Relaxed point defects in Mg3CdTe4 (P-4m2)

Each is one defect in a periodic cell, named by the atoms that it adds and removes. Nearby atoms may have rearranged, and its site needn't be the most stable one. Unless it was free, the lattice is the bulk crystal's, which may come from another functional.

One interstitial Ag atom (AgCd6Mg18Te24), relaxed in r2SCAN+rVV10 with the lattice free:
49
Lattice="9.1929 0 0 0 13.7215 -0.0004 -13.7894 -13.7219 12.9217" pbc="T T T"
Te -0.003 2.286 1.508
Te 4.594 2.286 1.505
Te -0.003 6.862 1.569
Te 4.594 6.867 1.599
Te -0.003 11.432 1.57
Te 4.594 11.428 1.598
Mg -2.257 2.287 3.123
Mg 2.251 2.287 3.123
Mg -2.288 -2.292 3.178
Mg 2.283 -2.292 3.178
Mg -2.288 6.866 3.177
Mg 2.283 6.866 3.177
Ag -4.599 2.286 4.709
Te -2.294 -4.574 4.774
Te 2.288 -4.574 4.774
Te -2.27 -0.003 4.776
Te 2.265 -0.003 4.776
Te -2.268 4.576 4.776
Te 2.263 4.576 4.776
Cd -4.599 -4.576 6.404
Cd -0.003 -4.574 6.428
Cd -4.599 0.014 6.47
Cd -0.003 -0.034 6.458
Cd -4.599 4.557 6.467
Cd -0.003 4.606 6.46
Te -4.599 -6.857 8.082
Te -0.003 -6.837 8.12
Te -4.599 -2.295 8.083
Te -0.003 -2.311 8.12
Te -0.003 2.286 8.092
Te -4.599 2.286 8.207
Mg -6.892 -6.847 9.682
Mg -2.307 -6.847 9.682
Mg -6.892 -2.303 9.682
Mg -2.306 -2.303 9.682
Mg -6.935 2.286 9.724
Mg -2.264 2.286 9.724
Te -11.488 -9.126 11.287
Te -6.903 -9.126 11.287
Te -11.494 -4.575 11.3
Te -6.897 -4.575 11.3
Te -11.488 -0.024 11.286
Te -6.903 -0.024 11.286
Mg -9.196 -9.109 12.874
Mg -4.599 -9.121 12.858
Mg -9.196 -4.575 12.898
Mg -4.599 -4.574 12.887
Mg -9.196 -0.041 12.873
Mg -4.599 -0.029 12.857

One interstitial Zn atom (Cd8Mg24Te32Zn), relaxed in r2SCAN+rVV10 with the lattice free:
65
Lattice="-9.1562 -9.1603 0 -9.1562 9.1603 0 27.4685 0 -12.9299" pbc="T T T"
Te 13.726 -6.883 -11.333
Te 9.112 -2.339 -11.336
Te 13.784 -2.339 -11.336
Te 18.325 -2.278 -11.333
Zn 11.448 0 -11.332
Te 9.112 2.339 -11.336
Te 13.784 2.339 -11.336
Te 18.325 2.278 -11.333
Te 13.726 6.883 -11.333
Mg 11.448 -6.875 -9.725
Mg 6.844 -2.297 -9.717
Mg 11.448 -2.308 -9.716
Mg 16.052 -2.297 -9.717
Mg 6.844 2.297 -9.717
Mg 11.448 2.308 -9.716
Mg 16.052 2.297 -9.717
Mg 11.448 6.876 -9.725
Te 6.87 -4.58 -8.125
Te 11.448 -4.591 -8.126
Te 2.291 0 -8.131
Te 6.88 0 -8.133
Te 11.448 0 -8.068
Te 16.015 0 -8.133
Te 6.87 4.58 -8.125
Te 11.448 4.591 -8.126
Cd 4.584 -4.586 -6.471
Cd 9.155 -4.575 -6.471
Cd -0.002 0 -6.481
Cd 4.585 0 -6.481
Cd 4.584 4.586 -6.471
Cd 9.155 4.575 -6.471
Cd -4.562 0 -6.433
Cd 9.145 0 -6.433
Te 0 -6.861 -4.799
Te -4.574 -2.3 -4.799
Te -0.003 -2.291 -4.826
Te 4.586 -2.291 -4.826
Te -4.574 2.3 -4.799
Te -0.003 2.291 -4.826
Te 4.586 2.291 -4.826
Te 0 6.861 -4.799
Mg 2.291 -2.31 -3.253
Mg 2.291 2.31 -3.253
Mg -2.294 -6.868 -3.223
Mg -6.865 -2.294 -3.213
Mg -2.279 -2.292 -3.223
Mg -6.865 2.294 -3.213
Mg -2.279 2.292 -3.223
Mg -2.294 6.869 -3.223
Te 2.291 0 -1.695
Te -6.865 -4.585 -1.614
Te -2.287 -4.58 -1.63
Te -11.431 0 -1.626
Te -6.865 0 -1.621
Te -2.298 0 -1.626
Te -6.865 4.585 -1.614
Te -2.287 4.58 -1.63
Mg -9.164 -4.551 -0.021
Mg -4.565 -4.551 -0.021
Mg -13.716 0 -0.026
Mg -9.148 0 -0.013
Mg -4.582 0 -0.013
Mg -0.014 0 -0.026
Mg -9.164 4.551 -0.021
Mg -4.565 4.551 -0.021

One interstitial Li atom (Cd8LiMg24Te32), relaxed in r2SCAN+rVV10 with the lattice free:
65
Lattice="-9.1586 -9.1586 0 -9.1586 9.1586 0 27.4759 0 -12.9345" pbc="T T T"
Mg 13.733 -4.581 -12.894
Mg 18.31 -0.016 -12.894
Mg 22.891 -0.016 -12.894
Mg 18.31 4.577 -12.894
Te 13.726 -6.878 -11.308
Te 9.152 -2.277 -11.31
Te 13.732 -2.277 -11.31
Te 18.311 -2.32 -11.31
Te 9.128 2.281 -11.344
Te 13.756 2.281 -11.344
Te 18.317 2.281 -11.308
Te 13.732 6.839 -11.31
Mg 11.442 2.281 -9.827
Mg 11.442 -6.878 -9.702
Mg 6.863 -2.298 -9.716
Mg 11.442 -2.307 -9.726
Mg 16.021 -2.298 -9.716
Mg 6.858 2.281 -9.72
Mg 16.026 2.281 -9.72
Mg 11.442 6.868 -9.726
Te 6.886 -4.59 -8.133
Te 11.442 -4.577 -8.122
Te 2.283 -0.02 -8.122
Te 6.839 -0.007 -8.133
Te 11.442 0.027 -8.113
Te 16.045 -0.007 -8.133
Te 11.442 4.535 -8.113
Te 6.839 4.569 -8.133
Li 2.283 -6.878 -6.452
Cd -0.077 -4.517 -6.452
Cd 4.644 -4.517 -6.452
Cd -4.515 -0.08 -6.452
Cd 9.081 -0.08 -6.452
Cd 0.005 0.002 -6.452
Cd 4.562 0.002 -6.452
Cd 0.005 4.56 -6.452
Cd 4.562 4.56 -6.452
Te 0.03 -6.878 -4.791
Te -4.587 -2.322 -4.771
Te -0.005 -2.275 -4.771
Te 4.571 -2.275 -4.771
Te -4.622 2.281 -4.791
Te -0.018 2.281 -4.782
Te 4.584 2.281 -4.782
Te -0.005 6.836 -4.771
Mg -2.304 -6.878 -3.178
Mg -6.875 -2.303 -3.184
Mg -2.296 -2.298 -3.188
Mg 2.283 -2.294 -3.184
Mg -2.288 2.281 -3.178
Mg 2.283 2.281 -3.202
Mg -2.296 6.86 -3.188
Mg -6.875 2.281 -3.077
Te -6.875 -4.594 -1.596
Te -2.275 -4.588 -1.594
Te -11.433 -0.009 -1.594
Te -6.875 -0.033 -1.56
Te -2.317 -0.009 -1.594
Te 2.283 -0.003 -1.596
Te -6.875 4.595 -1.56
Te -2.317 4.57 -1.594
Mg -9.172 -4.587 -0.01
Mg -4.579 -4.587 -0.01
Mg -13.737 -0.01 -0.01
Mg -0.013 -0.01 -0.01

One interstitial Na atom (Cd8Mg24NaTe32), relaxed in r2SCAN+rVV10 with the lattice free:
65
Lattice="-9.1705 -9.1951 0 -9.1705 9.1951 0 27.5114 0 -12.912" pbc="T T T"
Mg 18.357 -4.607 -12.88
Mg 9.186 0.01 -12.88
Te 13.629 -6.896 -11.402
Te 13.914 2.299 -11.402
Te 9.186 -2.301 -11.31
Te 13.771 -2.299 -11.299
Te 18.357 -2.297 -11.31
Te 18.357 2.299 -11.341
Te 13.771 6.896 -11.299
Te 9.186 2.299 -11.23
Mg 6.687 2.299 -9.837
Mg 11.685 2.299 -9.837
Mg 11.428 -6.896 -9.69
Mg 6.9 -2.273 -9.705
Mg 11.472 -2.273 -9.705
Mg 16.07 -2.325 -9.705
Mg 16.115 2.299 -9.69
Mg 11.472 6.871 -9.705
Te 6.885 -4.585 -8.13
Te 11.487 -4.585 -8.13
Te 2.317 -0.012 -8.13
Te 6.919 0.043 -8.126
Te 11.453 0.043 -8.126
Te 16.055 -0.012 -8.13
Te 6.919 4.554 -8.126
Te 11.453 4.554 -8.126
Na 9.186 2.299 -7.95
Cd 4.591 -9.184 -6.462
Cd 4.591 -4.609 -6.462
Cd 4.611 0.011 -6.462
Cd 0.016 0.079 -6.499
Cd 0.016 4.519 -6.499
Cd 4.611 4.586 -6.462
Cd 0.016 -4.35 -6.252
Cd 9.186 -0.248 -6.252
Te 0.016 -6.896 -4.835
Te -4.57 -2.299 -4.814
Te 4.601 -2.299 -4.814
Te -4.568 2.299 -4.797
Te 0.016 2.299 -4.771
Te 4.599 2.299 -4.797
Te 0.016 -2.074 -4.677
Te 0.016 6.672 -4.677
Mg -2.269 -6.896 -3.223
Mg -6.824 -2.352 -3.171
Mg -2.315 -2.245 -3.171
Mg 2.347 -2.245 -3.171
Mg -6.87 2.299 -3.223
Mg -2.286 2.299 -3.193
Mg 2.317 2.299 -3.193
Mg -2.315 6.843 -3.171
Te -6.85 -4.628 -1.555
Te -2.256 -4.582 -1.644
Te -11.427 -0.016 -1.644
Te -6.883 -0.016 -1.644
Te -2.289 0.031 -1.555
Te 2.32 0.031 -1.555
Te -6.883 4.613 -1.644
Te -2.289 4.567 -1.555
Mg -4.524 -4.565 -0.023
Mg -13.694 -0.032 -0.023
Mg -9.155 -0.01 -0.014
Mg -4.615 -0.032 -0.023
Mg -9.155 4.607 -0.014
Mg -4.615 4.63 -0.023

One interstitial C atom (CCd8Mg24Te32, net moment 2 μB), relaxed in r2SCAN+rVV10 with the lattice free:
65
Lattice="-9.1626 -9.0959 -0.0001 -9.1627 9.0959 0.0001 -0.0001 27.2876 -13.0124" pbc="T T T"
Te -9.209 15.889 -11.481
Te -9.211 20.494 -11.483
Te -4.493 20.494 -11.483
Te -13.657 24.985 -11.481
Te -13.738 20.449 -11.396
Te -9.128 25.029 -11.396
Te -4.576 25.029 -11.396
Te -9.129 29.545 -11.396
Mg -6.852 16.138 -10.015
Mg -6.852 20.248 -10.019
Mg -11.434 15.896 -9.817
Mg -16.015 20.532 -9.776
Mg -11.434 20.487 -9.816
Mg -2.27 20.487 -9.816
Mg -6.852 24.947 -9.775
Mg -11.432 24.992 -9.817
C -6.852 18.193 -9.439
Te -6.852 13.82 -8.289
Te -6.852 22.563 -8.289
Te -11.433 13.644 -8.185
Te -16.015 18.192 -8.228
Te -11.456 18.191 -8.214
Te -2.248 18.191 -8.214
Te -11.433 22.74 -8.185
Te -6.852 18.195 -7.4
Cd -13.767 13.621 -6.585
Cd -9.099 13.666 -6.585
Cd -4.605 13.666 -6.585
Cd -9.099 22.717 -6.585
Cd -9.112 9.096 -6.545
Cd -13.754 18.191 -6.545
Cd -13.385 9.095 -6.253
Cd -9.482 18.191 -6.253
Te -9.116 6.805 -4.892
Te -4.588 6.805 -4.892
Te -9.117 11.386 -4.892
Te -4.587 11.386 -4.892
Te -9.194 2.353 -4.763
Te -13.673 6.742 -4.763
Te -13.673 11.449 -4.763
Te -9.193 15.838 -4.763
Mg -6.852 6.829 -3.261
Mg -6.852 11.363 -3.262
Mg -11.508 2.306 -3.23
Mg -6.852 2.271 -3.235
Mg -16.015 6.826 -3.234
Mg -11.358 6.791 -3.23
Mg -2.346 6.791 -3.23
Mg -11.359 11.401 -3.23
Te -11.429 0 -1.663
Te -11.438 9.096 -1.663
Te -6.852 0 -1.625
Te -16.015 4.543 -1.636
Te -11.433 4.548 -1.606
Te -2.271 4.548 -1.606
Te -6.852 4.553 -1.636
Te -6.852 9.096 -1.629
Mg -9.14 -4.504 -0.031
Mg -13.703 -0.001 -0.037
Mg -9.151 0 -0.026
Mg -4.553 0 -0.026
Mg -9.14 4.505 -0.03
Mg -4.564 4.505 -0.03
Mg -13.727 4.591 -0.031
Mg -9.164 9.095 -0.036

One interstitial O atom (Cd8Mg24OTe32), relaxed in r2SCAN+rVV10 with the lattice free:
65
Lattice="-9.148 -9.0791 0.011 -9.148 9.079 -0.011 0.0001 -27.2216 -12.9613" pbc="T T T"
Te -9.182 -29.52 -11.391
Te -13.686 -24.954 -11.402
Te -9.14 -24.943 -11.362
Te -4.577 -24.943 -11.362
Te -13.683 -20.441 -11.402
Te -9.179 -15.875 -11.413
Te -9.133 -20.426 -11.342
Te -4.584 -20.426 -11.342
Mg -16.007 -20.804 -9.912
Mg -6.859 -15.518 -9.908
Mg -11.431 -24.997 -9.774
Mg -11.436 -20.424 -9.764
Mg -2.281 -20.424 -9.764
Mg -11.434 -15.917 -9.785
Mg -6.859 -24.953 -9.747
Mg -6.859 -20.283 -9.724
O -6.859 -13.647 -9.435
Te -16.007 -18.275 -8.347
Te -11.408 -22.717 -8.163
Te -6.859 -22.63 -8.18
Te -11.441 -18.167 -8.15
Te -2.276 -18.167 -8.15
Te -6.859 -17.882 -8.242
Te -11.457 -13.638 -8.174
Te -6.859 -13.204 -7.465
Cd -13.813 -18.209 -6.589
Cd -9.11 -18.155 -6.554
Cd -4.607 -18.155 -6.554
Cd -9.052 -9.13 -6.6
Cd -18.262 -13.643 -6.501
Cd -13.751 -13.643 -6.501
Cd -9.403 -13.702 -6.298
Cd -4.314 -13.702 -6.298
Te -13.736 -11.343 -4.865
Te -9.122 -6.863 -4.88
Te -4.596 -6.863 -4.88
Te -9.129 -2.264 -4.876
Te -9.164 -11.316 -4.786
Te -4.553 -11.315 -4.786
Te -9.185 -15.992 -4.73
Te -13.68 -6.912 -4.741
Mg -6.859 -6.82 -3.256
Mg -6.859 -2.286 -3.257
Mg -6.859 -11.355 -3.209
Mg -11.471 -11.322 -3.232
Mg -11.363 -6.864 -3.217
Mg -2.354 -6.864 -3.217
Mg -16.007 -6.824 -3.202
Mg -11.394 -2.243 -3.243
Te -11.449 -4.546 -1.672
Te -2.268 -4.546 -1.672
Te -11.43 -9.098 -1.57
Te -6.859 -9.079 -1.61
Te -6.859 -4.553 -1.631
Te -16.007 -4.544 -1.61
Te -11.435 -0.019 -1.581
Te -6.859 -0.027 -1.615
Mg -9.181 -4.553 -0.059
Mg -4.536 -4.553 -0.059
Mg -13.71 -4.54 -0.018
Mg -13.732 -0.029 -0.004
Mg -9.134 -0.001 0
Mg -4.584 -0.001 0
Mg -9.156 4.54 -0.029
Mg -9.133 9.05 -0.014

One interstitial F atom (Cd8FMg24Te32), relaxed in r2SCAN+rVV10 with the lattice free:
65
Lattice="-9.0829 -9.1614 -0.0331 -9.0828 9.1615 0.0331 0 27.4377 -12.8223" pbc="T T T"
Mg -13.631 22.917 -12.799
Mg -4.548 22.98 -12.832
Mg -18.082 27.394 -12.799
Mg -9.18 27.394 -12.799
Mg -13.631 27.463 -12.817
Te -4.548 25.387 -11.409
Te -9.079 15.94 -11.265
Te -9.091 20.543 -11.271
Te -4.548 20.624 -11.294
Te -13.631 20.61 -11.22
Te -9.1 25.101 -11.232
Te -13.631 25.193 -11.178
Te -9.088 29.704 -11.238
Mg -11.42 16.07 -9.757
Mg -6.807 20.582 -9.673
Mg -2.289 20.582 -9.673
Mg -6.758 25.231 -9.724
Mg -6.841 15.95 -9.628
Mg -15.908 20.565 -9.637
Mg -11.353 20.565 -9.637
Mg -11.338 25.111 -9.594
Te -11.344 13.753 -8.186
Te -6.835 22.914 -8.153
Te -6.863 18.277 -8.105
Te -2.233 18.277 -8.106
Te -6.854 13.661 -8.036
Te -15.933 18.288 -8.042
Te -11.328 18.288 -8.042
Te -11.324 22.823 -8.003
Cd -13.631 13.809 -6.553
Cd -4.548 18.224 -6.507
Cd -9.113 9.218 -6.352
Cd -18.098 13.615 -6.378
Cd -9.164 13.615 -6.378
Cd -4.548 13.68 -6.409
Cd -13.631 18.315 -6.413
Cd -9.065 18.38 -6.319
Te -13.631 11.441 -5.059
Te -9.059 6.814 -4.855
Te -13.631 6.832 -4.817
Te -4.548 6.839 -4.824
Te -4.548 11.405 -4.75
Te -9.12 15.976 -4.822
Te -8.854 2.259 -4.662
Te -9.325 11.421 -4.629
Mg -15.939 6.76 -3.252
Mg -11.322 6.76 -3.252
Mg -11.274 2.25 -3.244
Mg -6.821 6.844 -3.21
Mg -2.275 6.844 -3.21
Mg -6.904 11.412 -3.211
Mg -6.284 2.192 -2.893
Mg -11.894 11.353 -2.86
F -4.548 1.934 -1.842
Te -6.997 -0.195 -1.644
Te -11.398 -0.031 -1.648
Te -15.89 4.514 -1.62
Te -11.371 4.514 -1.62
Te -6.813 4.604 -1.577
Te -2.282 4.604 -1.577
Te -11.181 8.967 -1.611
Te -6.781 9.13 -1.615
Mg -4.548 0.423 -0.432
Mg -9.076 -4.601 -0.043
Mg -9.102 4.561 -0.01

One interstitial B atom (BCd8Mg24Te32, net moment 1 μB), relaxed in r2SCAN+rVV10 with the lattice free:
65
Lattice="-9.1026 -9.1675 -0.0007 -9.1025 9.1675 -0.0006 27.3068 -0.0001 -13.0336" pbc="T T T"
Mg 9.109 0.013 -13.02
Mg 13.668 0.013 -13.019
Mg 18.224 0.013 -13.003
Mg 22.758 0.013 -13.003
Te 9.012 -2.36 -11.513
Te 13.764 -2.358 -11.509
Te 9.012 2.386 -11.513
Te 13.764 2.384 -11.509
Te 13.674 -6.89 -11.36
Te 18.206 -2.252 -11.361
Te 18.206 2.278 -11.361
Te 13.674 6.916 -11.36
Mg 11.388 -2.652 -10.125
Mg 11.388 2.678 -10.125
Mg 11.389 -6.883 -9.751
Mg 11.389 6.91 -9.751
Mg 6.855 -2.239 -9.725
Mg 15.923 -2.24 -9.724
Mg 6.855 2.266 -9.725
Mg 15.924 2.267 -9.724
Te 11.371 0.013 -9.275
Te 6.837 -4.57 -8.182
Te 11.389 -4.578 -8.152
Te 2.286 0.013 -8.151
Te 6.837 4.596 -8.182
Te 11.389 4.604 -8.152
Te 7.013 0.013 -8.08
Te 15.768 0.013 -8.081
B 11.391 0.013 -7.175
Cd 4.635 0.013 -6.552
Cd -0.017 -4.57 -6.48
Cd 4.589 -4.57 -6.479
Cd -0.061 0.013 -6.549
Cd -0.017 4.597 -6.48
Cd 4.589 4.597 -6.479
Cd -4.742 0.013 -6.271
Cd 9.319 0.013 -6.263
Te 0.036 -2.258 -4.852
Te 4.538 -2.257 -4.853
Te 0.036 2.284 -4.852
Te 4.538 2.283 -4.853
Te -0.019 -6.787 -4.74
Te -4.51 -2.353 -4.742
Te -4.51 2.379 -4.742
Te -0.019 6.813 -4.74
Mg -2.325 -6.875 -3.212
Mg -6.815 -2.308 -3.184
Mg -2.205 -2.267 -3.212
Mg 2.287 -2.28 -3.208
Mg -6.815 2.335 -3.184
Mg -2.205 2.293 -3.212
Mg 2.287 2.306 -3.208
Mg -2.325 6.901 -3.212
Te -2.265 -4.571 -1.657
Te -2.265 4.598 -1.657
Te -6.815 -4.582 -1.571
Te -11.362 0.013 -1.599
Te -6.816 0.013 -1.606
Te -2.27 0.013 -1.599
Te 2.287 0.013 -1.593
Te -6.815 4.608 -1.571
Mg -9.137 -4.473 -0.024
Mg -4.494 -4.475 -0.022
Mg -9.137 4.5 -0.024
Mg -4.494 4.502 -0.022
